Relaxed structures from a DFT study of an adlayer of NH3 on Si-terminated C54-TiSi2(111)

They can include metastable forms and reference structures, such as a clean host or a free molecule. Learned potentials proposed many of the starting structures, and made any amorphous part.

A slab (H3NSi48Ti24), relaxed in rev-vdW-DF2 with the first 30 atoms held:
76
Lattice="11.8869 0 0 -3.2621 11.4608 0 0 0 22.5" pbc="T T F"
Si 0.07 2.651 6
Si 6.014 2.651 6
Si 2.945 6.471 6
Si 8.889 6.471 6
Si -0.123 10.292 6
Si 5.82 10.292 6
Si 3.042 1.896 6.934
Si 8.986 1.896 6.934
Si -0.026 5.716 6.934
Si 5.917 5.716 6.934
Si 2.849 9.536 6.934
Si 8.792 9.536 6.934
Ti 5.072 0.384 7.256
Ti 11.016 0.384 7.256
Ti 2.004 4.204 7.256
Ti 7.947 4.204 7.256
Ti -1.065 8.024 7.256
Ti 4.879 8.024 7.256
Ti -0.968 3.448 8.19
Ti 4.975 3.448 8.19
Ti 1.907 7.269 8.19
Ti 7.85 7.269 8.19
Ti -1.162 11.089 8.19
Ti 4.782 11.089 8.19
Si 1.062 1.936 8.512
Si 7.005 1.936 8.512
Si 3.937 5.757 8.512
Si 9.88 5.757 8.512
Si 0.868 9.577 8.512
Si 6.812 9.577 8.512
Si 3.997 1.213 9.453
Si 9.931 1.219 9.459
Si 0.926 5.034 9.455
Si 6.85 5.048 9.453
Si -2.141 8.849 9.456
Si 3.801 8.851 9.455
Si 2.921 3.459 9.738
Si 8.835 3.477 9.743
Si -0.145 7.274 9.724
Si 5.793 7.284 9.742
Si 2.722 11.086 9.724
Si 8.664 11.092 9.733
Si -0.021 2.722 10.548
Si 5.897 2.712 10.504
Si 2.831 6.519 10.541
Si 8.761 6.507 10.518
Si -0.244 10.337 10.538
Si 5.693 10.337 10.545
Ti 1.99 1.173 11.112
Ti 7.923 1.18 11.126
Ti -1.074 5.019 11.131
Ti 1.797 8.821 11.115
Ti 7.74 8.821 11.131
Ti 4.868 4.995 11.151
Ti 4.907 0.433 11.88
Ti 10.88 0.43 11.906
Ti 1.843 4.273 11.898
Ti -1.172 8.119 11.875
Ti 4.715 8.092 11.898
Si 9.814 2.727 12.118
Ti 7.831 4.257 12.078
Si 3.753 2.731 12.271
Si 0.736 6.575 12.269
Si 6.658 6.586 12.277
Si -2.322 10.386 12.257
Si 3.61 10.392 12.253
Si 6.065 2.559 12.829
Si 8.973 6.609 12.846
Si 0.235 2.566 12.916
Si 3.065 6.428 12.903
Si 0.016 10.248 12.904
Si 5.949 10.244 12.904
N 8.191 4.072 14.413
H 8.19 3.1 14.739
H 9.079 4.494 14.706
H 7.441 4.563 14.91

A slab (H3NSi48Ti24), relaxed in rev-vdW-DF2 with the first 30 atoms held:
76
Lattice="11.8869 0 0 -3.2621 11.4608 0 0 0 22.5" pbc="T T F"
Si 0.07 2.651 6
Si 6.014 2.651 6
Si 2.945 6.471 6
Si 8.889 6.471 6
Si -0.123 10.292 6
Si 5.82 10.292 6
Si 3.042 1.896 6.934
Si 8.986 1.896 6.934
Si -0.026 5.716 6.934
Si 5.917 5.716 6.934
Si 2.849 9.536 6.934
Si 8.792 9.536 6.934
Ti 5.072 0.384 7.256
Ti 11.016 0.384 7.256
Ti 2.004 4.204 7.256
Ti 7.947 4.204 7.256
Ti -1.065 8.024 7.256
Ti 4.879 8.024 7.256
Ti -0.968 3.448 8.19
Ti 4.975 3.448 8.19
Ti 1.907 7.269 8.19
Ti 7.85 7.269 8.19
Ti -1.162 11.089 8.19
Ti 4.782 11.089 8.19
Si 1.062 1.936 8.512
Si 7.005 1.936 8.512
Si 3.937 5.757 8.512
Si 9.88 5.757 8.512
Si 0.868 9.577 8.512
Si 6.812 9.577 8.512
Si 3.996 1.208 9.455
Si 9.944 1.206 9.463
Si 0.932 5.031 9.457
Si 6.875 5.027 9.461
Si -2.138 8.843 9.454
Si 3.81 8.852 9.46
Si 8.866 3.449 9.738
Si 2.922 3.455 9.729
Si -0.147 7.269 9.725
Si 5.8 7.27 9.739
Si 2.723 11.09 9.739
Si 8.675 11.091 9.728
Si -0.046 2.707 10.539
Si 5.897 2.7 10.542
Si 2.832 6.526 10.547
Si 8.768 6.521 10.546
Si 5.707 10.336 10.539
Si -0.268 10.359 10.558
Ti 1.987 1.196 11.096
Ti 7.941 1.175 11.132
Ti -1.075 5 11.125
Ti 4.871 5.002 11.128
Ti 1.79 8.827 11.112
Ti 7.758 8.83 11.141
Ti 4.891 0.415 11.912
Ti 10.911 0.427 11.906
Ti 1.863 4.267 11.9
Ti 7.806 4.259 11.908
Ti -1.196 8.08 11.881
Ti 4.736 8.087 11.902
Si 3.814 2.743 12.252
Si 9.766 2.733 12.253
Si 0.75 6.565 12.253
Si 6.695 6.571 12.266
Si -2.196 10.4 12.284
Si 3.61 10.387 12.274
Si 0.218 2.596 12.899
Si 6.147 2.571 12.899
Si 3.093 6.407 12.912
Si 9.037 6.427 12.907
Si 5.954 10.255 12.896
Si 0.147 10.082 13.008
H 1.511 8.792 14.772
N 0.658 9.35 14.914
H -0.069 8.727 15.284
H 0.856 10.088 15.598

A slab (H3NSi48Ti24), relaxed in rev-vdW-DF2 with the first 30 atoms held:
76
Lattice="11.8869 0 0 -3.2621 11.4608 0 0 0 22.5" pbc="T T F"
Si 0.07 2.651 6
Si 6.014 2.651 6
Si 2.945 6.471 6
Si 8.889 6.471 6
Si -0.123 10.292 6
Si 5.82 10.292 6
Si 3.042 1.896 6.934
Si 8.986 1.896 6.934
Si -0.026 5.716 6.934
Si 5.917 5.716 6.934
Si 2.849 9.536 6.934
Si 8.792 9.536 6.934
Ti 5.072 0.384 7.256
Ti 11.016 0.384 7.256
Ti 2.004 4.204 7.256
Ti 7.947 4.204 7.256
Ti -1.065 8.024 7.256
Ti 4.879 8.024 7.256
Ti -0.968 3.448 8.19
Ti 4.975 3.448 8.19
Ti 1.907 7.269 8.19
Ti 7.85 7.269 8.19
Ti -1.162 11.089 8.19
Ti 4.782 11.089 8.19
Si 1.062 1.936 8.512
Si 7.005 1.936 8.512
Si 3.937 5.757 8.512
Si 9.88 5.757 8.512
Si 0.868 9.577 8.512
Si 6.812 9.577 8.512
Si 9.934 1.215 9.45
Si 3.989 1.209 9.466
Si 0.929 5.029 9.459
Si 6.869 5.034 9.457
Si -2.139 8.852 9.471
Si 3.798 8.852 9.457
Si 2.92 3.455 9.743
Si 8.863 3.455 9.737
Si -0.145 7.268 9.733
Si 5.793 7.275 9.736
Si 2.731 11.097 9.733
Si 8.67 11.096 9.74
Si -0.048 2.696 10.54
Si 5.895 2.704 10.538
Si 2.826 6.522 10.54
Si 8.768 6.526 10.545
Si -0.229 10.334 10.491
Si 5.7 10.342 10.54
Ti 7.935 1.185 11.121
Ti -1.078 5.001 11.122
Ti 4.869 5.008 11.133
Ti 1.797 8.822 11.132
Ti 7.747 8.835 11.136
Ti 1.975 1.153 11.178
Ti 4.938 0.465 11.89
Ti 10.848 0.465 11.861
Ti 1.851 4.268 11.904
Ti 7.796 4.282 11.898
Ti -1.209 8.097 11.886
Ti 4.729 8.098 11.9
Si 3.797 2.75 12.263
Si 9.735 2.76 12.267
Si 0.73 6.568 12.262
Si 6.683 6.585 12.266
Si 3.612 10.398 12.257
Si -2.444 10.323 12.572
Si -0.031 10.279 12.817
Si 0.186 2.609 12.901
Si 6.141 2.62 12.897
Si 3.067 6.432 12.899
Si 9.025 6.438 12.906
Si 5.945 10.265 12.898
N -2.763 10.218 14.616
H 8.133 10.433 14.8
H -2.563 9.265 14.95
H -2.177 10.883 15.134

A slab (H3NSi48Ti24), relaxed in rev-vdW-DF2 with the first 30 atoms held:
76
Lattice="11.8869 0 0 -3.2621 11.4608 0 0 0 22.5" pbc="T T F"
Si 0.07 2.651 6
Si 6.014 2.651 6
Si 2.945 6.471 6
Si 8.889 6.471 6
Si -0.123 10.292 6
Si 5.82 10.292 6
Si 3.042 1.896 6.934
Si 8.986 1.896 6.934
Si -0.026 5.716 6.934
Si 5.917 5.716 6.934
Si 2.849 9.536 6.934
Si 8.792 9.536 6.934
Ti 5.072 0.384 7.256
Ti 11.016 0.384 7.256
Ti 2.004 4.204 7.256
Ti 7.947 4.204 7.256
Ti -1.065 8.024 7.256
Ti 4.879 8.024 7.256
Ti -0.968 3.448 8.19
Ti 4.975 3.448 8.19
Ti 1.907 7.269 8.19
Ti 7.85 7.269 8.19
Ti -1.162 11.089 8.19
Ti 4.782 11.089 8.19
Si 1.062 1.936 8.512
Si 7.005 1.936 8.512
Si 3.937 5.757 8.512
Si 9.88 5.757 8.512
Si 0.868 9.577 8.512
Si 6.812 9.577 8.512
Si 3.996 1.208 9.455
Si 9.944 1.207 9.463
Si 0.932 5.031 9.457
Si 6.875 5.027 9.461
Si -2.138 8.843 9.454
Si 3.81 8.852 9.46
Si 8.866 3.449 9.738
Si 2.922 3.455 9.729
Si -0.147 7.27 9.725
Si 5.8 7.27 9.739
Si 2.723 11.09 9.739
Si 8.675 11.091 9.728
Si -0.046 2.707 10.539
Si 5.897 2.7 10.542
Si 2.832 6.526 10.547
Si 8.768 6.521 10.546
Si 5.707 10.336 10.539
Si -0.268 10.36 10.558
Ti 1.987 1.196 11.095
Ti 7.941 1.175 11.132
Ti -1.075 5 11.125
Ti 4.871 5.002 11.128
Ti 1.79 8.827 11.112
Ti 7.758 8.831 11.141
Ti 4.891 0.416 11.911
Ti 10.911 0.427 11.906
Ti 1.863 4.268 11.9
Ti 7.806 4.26 11.907
Ti -1.196 8.08 11.881
Ti 4.736 8.087 11.902
Si 3.814 2.743 12.252
Si 9.766 2.733 12.253
Si 0.75 6.565 12.253
Si 6.695 6.572 12.266
Si -2.197 10.401 12.284
Si 3.609 10.387 12.274
Si 0.218 2.596 12.899
Si 6.147 2.572 12.899
Si 3.094 6.407 12.912
Si 9.037 6.427 12.908
Si 5.953 10.255 12.896
Si 0.147 10.083 13.008
H 1.5 8.777 14.767
N 0.66 9.353 14.914
H -0.075 8.749 15.297
H 0.882 10.093 15.59

A slab (H12N4Si48Ti24), relaxed in rev-vdW-DF2 with the first 30 atoms held:
88
Lattice="11.8869 0 0 -3.2621 11.4608 0 0 0 22.5" pbc="T T F"
Si 0.07 2.651 6
Si 6.014 2.651 6
Si 2.945 6.471 6
Si 8.889 6.471 6
Si -0.123 10.292 6
Si 5.82 10.292 6
Si 3.042 1.896 6.934
Si 8.986 1.896 6.934
Si -0.026 5.716 6.934
Si 5.917 5.716 6.934
Si 2.849 9.536 6.934
Si 8.792 9.536 6.934
Ti 5.072 0.384 7.256
Ti 11.016 0.384 7.256
Ti 2.004 4.204 7.256
Ti 7.947 4.204 7.256
Ti -1.065 8.024 7.256
Ti 4.879 8.024 7.256
Ti -0.968 3.448 8.19
Ti 4.975 3.448 8.19
Ti 1.907 7.269 8.19
Ti 7.85 7.269 8.19
Ti -1.162 11.089 8.19
Ti 4.782 11.089 8.19
Si 1.062 1.936 8.512
Si 7.005 1.936 8.512
Si 3.937 5.757 8.512
Si 9.88 5.757 8.512
Si 0.868 9.577 8.512
Si 6.812 9.577 8.512
Si 3.968 1.244 9.445
Si 9.912 1.244 9.445
Si 0.905 5.047 9.449
Si 6.848 5.047 9.449
Si -2.152 8.867 9.445
Si 3.792 8.867 9.445
Si 2.9 3.496 9.744
Si 8.843 3.496 9.744
Si -0.155 7.277 9.713
Si 5.789 7.277 9.713
Si 2.688 11.124 9.73
Si 8.631 11.124 9.73
Si -0.017 2.735 10.496
Si 5.926 2.735 10.497
Si 2.812 6.492 10.528
Si 8.756 6.492 10.528
Si -0.212 10.374 10.532
Si 5.731 10.374 10.532
Ti 1.981 1.184 11.14
Ti 7.924 1.184 11.139
Ti 1.788 8.812 11.107
Ti 7.731 8.812 11.107
Ti -1.075 5.01 11.153
Ti 4.869 5.01 11.153
Ti -1.199 8.078 11.853
Ti 4.744 8.078 11.853
Ti 1.907 4.305 12.034
Ti 7.85 4.305 12.034
Ti 4.929 0.382 12.059
Ti 10.872 0.382 12.059
Si 3.809 2.708 12.142
Si 9.753 2.708 12.142
Si -2.285 10.353 12.081
Si 3.658 10.353 12.08
Si 0.714 6.586 12.274
Si 6.657 6.586 12.274
Si 0.136 2.667 12.81
Si 6.079 2.667 12.81
Si 3.018 6.625 12.865
Si 8.961 6.625 12.865
Si -0.017 10.108 12.877
Si 5.926 10.108 12.877
N 5.349 0.18 14.412
N 11.291 0.18 14.412
N 2.227 4.138 14.409
N 8.171 4.138 14.409
H 0.298 0.616 14.671
H 6.242 0.615 14.67
H 2.167 3.167 14.735
H 8.112 3.167 14.735
H 3.135 4.52 14.696
H 9.079 4.521 14.695
H 2.108 10.66 14.715
H 8.051 10.661 14.715
H 4.603 0.652 14.932
H 10.546 0.653 14.932
H 1.495 4.678 14.883
H 7.439 4.678 14.883

A slab (H12N4Si48Ti24), relaxed in rev-vdW-DF2 with the first 30 atoms held:
88
Lattice="11.8869 0 0 -3.2621 11.4608 0 0 0 22.5" pbc="T T F"
Si 0.07 2.651 6
Si 6.014 2.651 6
Si 2.945 6.471 6
Si 8.889 6.471 6
Si -0.123 10.292 6
Si 5.82 10.292 6
Si 3.042 1.896 6.934
Si 8.986 1.896 6.934
Si -0.026 5.716 6.934
Si 5.917 5.716 6.934
Si 2.849 9.536 6.934
Si 8.792 9.536 6.934
Ti 5.072 0.384 7.256
Ti 11.016 0.384 7.256
Ti 2.004 4.204 7.256
Ti 7.947 4.204 7.256
Ti -1.065 8.024 7.256
Ti 4.879 8.024 7.256
Ti -0.968 3.448 8.19
Ti 4.975 3.448 8.19
Ti 1.907 7.269 8.19
Ti 7.85 7.269 8.19
Ti -1.162 11.089 8.19
Ti 4.782 11.089 8.19
Si 1.062 1.936 8.512
Si 7.005 1.936 8.512
Si 3.937 5.757 8.512
Si 9.88 5.757 8.512
Si 0.868 9.577 8.512
Si 6.812 9.577 8.512
Si 3.989 1.227 9.447
Si 0.906 5.048 9.449
Si 6.849 5.049 9.446
Si -2.154 8.852 9.449
Si 3.805 8.856 9.446
Si 9.918 1.233 9.452
Si 2.899 3.488 9.725
Si -0.154 7.28 9.718
Si 5.798 7.278 9.722
Si 2.712 11.094 9.725
Si 8.645 11.11 9.743
Si 8.843 3.493 9.757
Si -0.026 2.736 10.485
Si 5.947 2.747 10.538
Si 2.825 6.503 10.529
Si 8.758 6.498 10.533
Si 5.704 10.332 10.509
Si -0.241 10.372 10.563
Ti 1.971 1.203 11.091
Ti 7.931 1.152 11.141
Ti 4.87 5.016 11.144
Ti 1.787 8.81 11.079
Ti 7.745 8.823 11.136
Ti -1.076 5.005 11.166
Ti 4.871 0.382 11.901
Ti -1.164 8.093 11.872
Ti 4.739 8.101 11.854
Ti 1.932 4.291 12.03
Ti 10.925 0.371 12.066
Si 3.848 2.706 12.094
Si 9.749 2.693 12.142
Ti 7.794 4.248 12.069
Si -2.152 10.379 12.162
Si 0.736 6.571 12.267
Si 6.664 6.59 12.279
Si 3.556 10.356 12.253
Si 0.133 2.685 12.798
Si 5.87 10.206 12.842
Si 6.113 2.434 12.878
Si 3.059 6.58 12.873
Si 8.983 6.598 12.866
Si 0.198 10.037 13.024
N 11.288 0.178 14.416
N 2.275 4.058 14.397
N 8.117 4.116 14.422
H 1.733 8.629 14.547
H 0.294 0.602 14.693
H 2.267 3.074 14.688
H 3.171 4.469 14.683
H 9.014 4.528 14.703
H 8.026 10.658 14.717
H 8.076 3.152 14.77
N 0.928 9.204 14.846
H 10.536 0.661 14.917
H 1.526 4.546 14.897
H 7.369 4.648 14.878
H 0.24 8.583 15.284
H 1.252 9.907 15.519

A slab (H12N4Si48Ti24), relaxed in rev-vdW-DF2 with the first 30 atoms held:
88
Lattice="11.8869 0 0 -3.2621 11.4608 0 0 0 22.5" pbc="T T F"
Si 0.07 2.651 6
Si 6.014 2.651 6
Si 2.945 6.471 6
Si 8.889 6.471 6
Si -0.123 10.292 6
Si 5.82 10.292 6
Si 3.042 1.896 6.934
Si 8.986 1.896 6.934
Si -0.026 5.716 6.934
Si 5.917 5.716 6.934
Si 2.849 9.536 6.934
Si 8.792 9.536 6.934
Ti 5.072 0.384 7.256
Ti 11.016 0.384 7.256
Ti 2.004 4.204 7.256
Ti 7.947 4.204 7.256
Ti -1.065 8.024 7.256
Ti 4.879 8.024 7.256
Ti -0.968 3.448 8.19
Ti 4.975 3.448 8.19
Ti 1.907 7.269 8.19
Ti 7.85 7.269 8.19
Ti -1.162 11.089 8.19
Ti 4.782 11.089 8.19
Si 1.062 1.936 8.512
Si 7.005 1.936 8.512
Si 3.937 5.757 8.512
Si 9.88 5.757 8.512
Si 0.868 9.577 8.512
Si 6.812 9.577 8.512
Si 3.975 1.23 9.446
Si 9.901 1.239 9.445
Si 0.923 5.039 9.443
Si 6.834 5.054 9.448
Si -2.153 8.87 9.445
Si 3.774 8.88 9.45
Si 2.917 3.462 9.722
Si 8.83 3.493 9.743
Si -0.154 7.276 9.708
Si 5.756 7.303 9.738
Si 2.699 11.129 9.746
Si 8.635 11.13 9.729
Si -0.026 2.707 10.533
Si 5.873 2.677 10.487
Si 2.828 6.52 10.516
Si 8.786 6.523 10.537
Si -0.198 10.377 10.529
Si 5.711 10.354 10.495
Ti 1.992 1.186 11.131
Ti -1.079 5.008 11.119
Ti 4.855 4.988 11.145
Ti 1.789 8.805 11.132
Ti 7.729 8.826 11.122
Ti 7.925 1.181 11.159
Ti 1.849 4.293 11.851
Ti -1.192 8.083 11.855
Ti 4.899 0.427 12.043
Ti 10.955 0.459 12.05
Si 9.807 2.723 12.116
Ti 7.886 4.287 12.057
Si 6.733 6.553 12.107
Ti 4.739 8.041 12.051
Si -2.285 10.351 12.084
Si 3.601 10.357 12.142
Si 3.723 2.753 12.302
Si 0.694 6.553 12.256
Si 6.029 2.744 12.785
Si 5.866 10.344 12.809
Si 0.205 2.747 12.886
Si 2.997 6.376 12.852
Si 9.011 6.587 12.891
Si -0.025 10.129 12.876
N 11.336 0.199 14.407
N 5.258 0.303 14.415
N 8.252 4.048 14.408
N 5.142 7.848 14.404
H 0.359 0.586 14.678
H 6.163 0.712 14.676
H 8.181 3.065 14.692
H 9.174 4.401 14.687
H 5.094 6.872 14.716
H 6.06 8.227 14.664
H 8.053 10.673 14.685
H 1.96 10.802 14.77
H 10.61 0.691 14.938
H 4.521 0.84 14.883
H 7.543 4.577 14.925
H 4.425 8.374 14.913

A slab (H12N4Si48Ti24), relaxed in rev-vdW-DF2 with the first 30 atoms held:
88
Lattice="11.8869 0 0 -3.2621 11.4608 0 0 0 22.5" pbc="T T F"
Si 0.07 2.651 6
Si 6.014 2.651 6
Si 2.945 6.471 6
Si 8.889 6.471 6
Si -0.123 10.292 6
Si 5.82 10.292 6
Si 3.042 1.896 6.934
Si 8.986 1.896 6.934
Si -0.026 5.716 6.934
Si 5.917 5.716 6.934
Si 2.849 9.536 6.934
Si 8.792 9.536 6.934
Ti 5.072 0.384 7.256
Ti 11.016 0.384 7.256
Ti 2.004 4.204 7.256
Ti 7.947 4.204 7.256
Ti -1.065 8.024 7.256
Ti 4.879 8.024 7.256
Ti -0.968 3.448 8.19
Ti 4.975 3.448 8.19
Ti 1.907 7.269 8.19
Ti 7.85 7.269 8.19
Ti -1.162 11.089 8.19
Ti 4.782 11.089 8.19
Si 1.062 1.936 8.512
Si 7.005 1.936 8.512
Si 3.937 5.757 8.512
Si 9.88 5.757 8.512
Si 0.868 9.577 8.512
Si 6.812 9.577 8.512
Si 3.999 1.215 9.446
Si 9.927 1.211 9.45
Si 0.92 5.047 9.447
Si -2.163 8.868 9.449
Si 3.781 8.869 9.446
Si 6.849 5.053 9.452
Si 2.906 3.453 9.726
Si 8.839 3.469 9.743
Si -0.169 7.308 9.725
Si 2.73 11.098 9.722
Si 8.664 11.1 9.718
Si 5.775 7.313 9.757
Si 5.897 2.691 10.509
Si 2.879 6.567 10.538
Si 8.792 6.556 10.485
Si -0.243 10.323 10.529
Si 5.69 10.318 10.533
Si -0.048 2.732 10.563
Ti 1.981 1.169 11.079
Ti 7.939 1.183 11.136
Ti -1.098 5.023 11.09
Ti 4.862 4.973 11.142
Ti 1.802 8.836 11.144
Ti 7.742 8.825 11.166
Ti 4.933 0.461 11.854
Ti 10.917 0.453 11.872
Ti 1.803 4.202 11.901
Ti -1.136 8.111 12.03
Ti 7.856 4.192 12.066
Si 0.779 6.527 12.093
Si 6.68 6.514 12.142
Ti 4.725 8.069 12.069
Si 9.928 2.739 12.162
Si 3.748 2.715 12.255
Si -2.332 10.392 12.266
Si 3.596 10.41 12.28
Si 6.063 2.567 12.841
Si 8.951 6.506 12.798
Si 3.044 6.255 12.878
Si -0.009 10.399 12.873
Si 5.914 10.42 12.866
Si 0.392 2.396 13.023
N 8.218 4 14.416
N -0.793 7.877 14.397
N 5.048 7.937 14.422
H 1.914 0.977 14.547
H 8.217 3.019 14.716
H 9.11 4.424 14.693
H -0.798 6.892 14.685
H 0.102 8.289 14.684
H 5.944 8.351 14.703
N 1.124 1.571 14.848
H 5.01 6.973 14.769
H 7.466 4.483 14.916
H -1.543 8.361 14.899
H 4.299 8.467 14.879
H 0.431 0.969 15.304
H 1.471 2.276 15.506

A slab (H18N6Si48Ti24), relaxed in rev-vdW-DF2 with the first 30 atoms held:
96
Lattice="11.8869 0 0 -3.2621 11.4608 0 0 0 22.5" pbc="T T F"
Si 0.07 2.651 6
Si 6.014 2.651 6
Si 2.945 6.471 6
Si 8.889 6.471 6
Si -0.123 10.292 6
Si 5.82 10.292 6
Si 3.042 1.896 6.934
Si 8.986 1.896 6.934
Si -0.026 5.716 6.934
Si 5.917 5.716 6.934
Si 2.849 9.536 6.934
Si 8.792 9.536 6.934
Ti 5.072 0.384 7.256
Ti 11.016 0.384 7.256
Ti 2.004 4.204 7.256
Ti 7.947 4.204 7.256
Ti -1.065 8.024 7.256
Ti 4.879 8.024 7.256
Ti -0.968 3.448 8.19
Ti 4.975 3.448 8.19
Ti 1.907 7.269 8.19
Ti 7.85 7.269 8.19
Ti -1.162 11.089 8.19
Ti 4.782 11.089 8.19
Si 1.062 1.936 8.512
Si 7.005 1.936 8.512
Si 3.937 5.757 8.512
Si 9.88 5.757 8.512
Si 0.868 9.577 8.512
Si 6.812 9.577 8.512
Si 3.966 1.242 9.448
Si 9.91 1.242 9.448
Si 0.898 5.062 9.448
Si 6.841 5.062 9.448
Si -2.171 8.883 9.448
Si 3.773 8.883 9.448
Si 2.886 3.49 9.729
Si 8.829 3.49 9.729
Si -0.183 7.31 9.729
Si 5.761 7.31 9.729
Si 2.692 11.131 9.729
Si 8.636 11.13 9.729
Si -0.03 2.714 10.504
Si 5.914 2.713 10.504
Si 2.845 6.534 10.504
Si 8.789 6.534 10.504
Si -0.223 10.354 10.504
Si 5.72 10.354 10.504
Ti 1.978 1.178 11.137
Ti 7.921 1.178 11.137
Ti -1.091 4.998 11.137
Ti 4.852 4.998 11.137
Ti 1.784 8.819 11.137
Ti 7.727 8.819 11.137
Ti 4.962 0.446 12.016
Ti 10.906 0.446 12.016
Ti 1.894 4.267 12.016
Ti 7.837 4.266 12.016
Ti -1.175 8.087 12.016
Ti 4.769 8.087 12.016
Si 3.806 2.717 12.115
Si 9.749 2.717 12.114
Si 0.737 6.537 12.114
Si 6.681 6.537 12.114
Si -2.331 10.357 12.114
Si 3.612 10.357 12.114
Si 0.113 2.705 12.829
Si 6.056 2.707 12.83
Si 2.987 6.527 12.83
Si 8.931 6.526 12.83
Si -0.081 10.347 12.83
Si 5.861 10.348 12.83
N 5.344 0.238 14.409
N 11.288 0.239 14.408
N 2.275 4.059 14.409
N 8.22 4.06 14.409
N -0.792 7.88 14.409
N 5.151 7.88 14.409
H 0.334 0.587 14.662
H 6.276 0.585 14.662
H 2.195 3.084 14.719
H 8.138 3.085 14.72
H 3.208 4.407 14.663
H 9.153 4.406 14.662
H -0.873 6.905 14.72
H 5.07 6.904 14.719
H 0.141 8.227 14.662
H 6.083 8.227 14.662
H 2.001 10.724 14.719
H 7.946 10.724 14.718
H 4.647 0.791 14.919
H 10.591 0.791 14.919
H 1.578 4.612 14.919
H 7.524 4.614 14.919
H -1.488 8.434 14.919
H 4.454 8.432 14.919

A slab (H18N6Si48Ti24), relaxed in rev-vdW-DF2 with the first 30 atoms held:
96
Lattice="11.8869 0 0 -3.2621 11.4608 0 0 0 22.5" pbc="T T F"
Si 0.07 2.651 6
Si 6.014 2.651 6
Si 2.945 6.471 6
Si 8.889 6.471 6
Si -0.123 10.292 6
Si 5.82 10.292 6
Si 3.042 1.896 6.934
Si 8.986 1.896 6.934
Si -0.026 5.716 6.934
Si 5.917 5.716 6.934
Si 2.849 9.536 6.934
Si 8.792 9.536 6.934
Ti 5.072 0.384 7.256
Ti 11.016 0.384 7.256
Ti 2.004 4.204 7.256
Ti 7.947 4.204 7.256
Ti -1.065 8.024 7.256
Ti 4.879 8.024 7.256
Ti -0.968 3.448 8.19
Ti 4.975 3.448 8.19
Ti 1.907 7.269 8.19
Ti 7.85 7.269 8.19
Ti -1.162 11.089 8.19
Ti 4.782 11.089 8.19
Si 1.062 1.936 8.512
Si 7.005 1.936 8.512
Si 3.937 5.757 8.512
Si 9.88 5.757 8.512
Si 0.868 9.577 8.512
Si 6.812 9.577 8.512
Si 9.928 1.213 9.446
Si 0.916 5.034 9.446
Si 3.791 8.854 9.446
Si 3.987 1.22 9.46
Si 6.862 5.04 9.46
Si -2.15 8.86 9.46
Si 2.912 3.458 9.746
Si 8.853 3.473 9.729
Si -0.159 7.293 9.729
Si 5.787 7.279 9.746
Si 2.716 11.113 9.729
Si 8.662 11.099 9.746
Si 5.894 2.687 10.483
Si 8.768 6.507 10.483
Si -0.243 10.327 10.483
Si -0.042 2.728 10.561
Si 2.833 6.548 10.562
Si 5.708 10.368 10.562
Ti 1.985 1.158 11.123
Ti 7.932 1.209 11.113
Ti -1.08 5.03 11.114
Ti 4.86 4.978 11.123
Ti 1.795 8.85 11.114
Ti 7.735 8.799 11.123
Ti 10.833 0.404 11.903
Ti 1.821 4.224 11.904
Ti 4.696 8.044 11.904
Ti 5.02 0.441 12.015
Ti 7.895 4.262 12.015
Ti -1.117 8.082 12.015
Si 9.897 2.731 12.162
Si 0.886 6.551 12.162
Si 3.76 10.372 12.161
Si 3.716 2.715 12.335
Si 6.59 6.536 12.335
Si -2.421 10.356 12.335
Si 6.024 2.77 12.794
Si 8.898 6.59 12.794
Si -0.114 10.411 12.794
Si 0.323 2.446 13.006
Si 3.199 6.266 13.006
Si 6.074 10.087 13.006
N 5.387 0.243 14.384
N 8.261 4.064 14.384
N -0.753 7.885 14.385
H 6.313 0.609 14.634
H 1.447 0.689 14.604
H 9.186 4.431 14.634
H 4.312 4.501 14.604
H 0.172 8.252 14.636
H 7.18 8.318 14.604
H 8.205 3.084 14.686
H -0.808 6.905 14.686
H 2.069 10.725 14.686
H 4.68 0.783 14.896
N 0.946 1.535 14.918
H 7.553 4.602 14.895
N 3.827 5.356 14.918
H -1.461 8.423 14.895
N 6.701 9.178 14.918
H 0.144 1.244 15.486
H 1.576 2.127 15.47
H 3.028 5.082 15.499
H 4.472 5.944 15.457
H 5.903 8.909 15.502
H 7.351 9.763 15.454
